Relaxed point defects in VCuTl2Se4 (Fddd)

Each is one defect in a periodic cell, named by the atoms that it adds and removes. Nearby atoms may have rearranged, and its site needn't be the most stable one. Unless it was free, the lattice is the bulk crystal's, which may come from another functional.

One Cu vacancy (Cu7Se32Tl16V8), relaxed in r2SCAN+rVV10:
63
Lattice="11.0442 0 0 0 13.1618 0 0 -19.7427 11.636" pbc="T T T"
V 0 0 0
Cu 2.762 0 0
V 5.522 0 0
Cu 8.282 0 0
V 2.756 6.581 0
Cu 5.522 6.581 0
V 8.288 6.581 0
Se 4.215 -1.347 1.325
Se 9.74 -1.345 1.326
Se 1.304 1.345 1.326
Se 6.829 1.347 1.325
Se 6.968 5.236 1.34
Se 1.443 5.266 1.28
Se 4.077 7.926 1.34
Se 9.601 7.895 1.28
Tl 4.078 3.364 1.49
Tl 9.703 3.383 1.486
Tl 1.341 9.779 1.486
Tl 6.966 9.798 1.49
Tl 0 -6.581 4.187
Tl 5.522 -6.581 4.257
Tl 2.76 -0.004 4.275
Tl 8.284 0.004 4.275
Se 2.831 -4.64 4.495
Se 8.359 -4.633 4.487
Se 5.444 -1.954 4.485
Se 10.968 -1.949 4.489
Se 0.076 1.949 4.489
Se 5.6 1.954 4.485
Se 2.685 4.633 4.487
Se 8.213 4.64 4.495
V 1.381 -9.871 5.818
Cu 4.142 -9.871 5.818
V 6.905 -9.871 5.818
Cu 9.666 -9.871 5.818
Cu 1.378 -3.29 5.818
V 4.139 -3.29 5.818
Cu 6.902 -3.29 5.818
V 9.664 -3.29 5.818
Se 2.685 -11.214 7.149
Se 8.213 -11.221 7.141
Se 0.076 -8.53 7.147
Se 10.968 -4.632 7.147
Se 2.831 -1.941 7.141
Se 8.359 -1.948 7.149
Se 5.6 -8.535 7.151
Se 5.444 -4.627 7.151
Tl 2.76 -6.577 7.361
Tl 8.284 -6.585 7.361
Tl 0 0 7.449
Tl 5.522 0 7.379
Tl 6.966 -16.379 10.146
Tl 4.078 -9.945 10.146
Tl 1.341 -16.36 10.15
Tl 9.703 -9.964 10.15
Se 4.077 -14.507 10.296
Se 6.968 -11.817 10.296
Se 1.304 -7.926 10.31
Se 6.829 -7.928 10.312
Se 4.215 -5.234 10.312
Se 9.74 -5.236 10.31
Se 9.601 -14.476 10.356
Se 1.443 -11.847 10.356
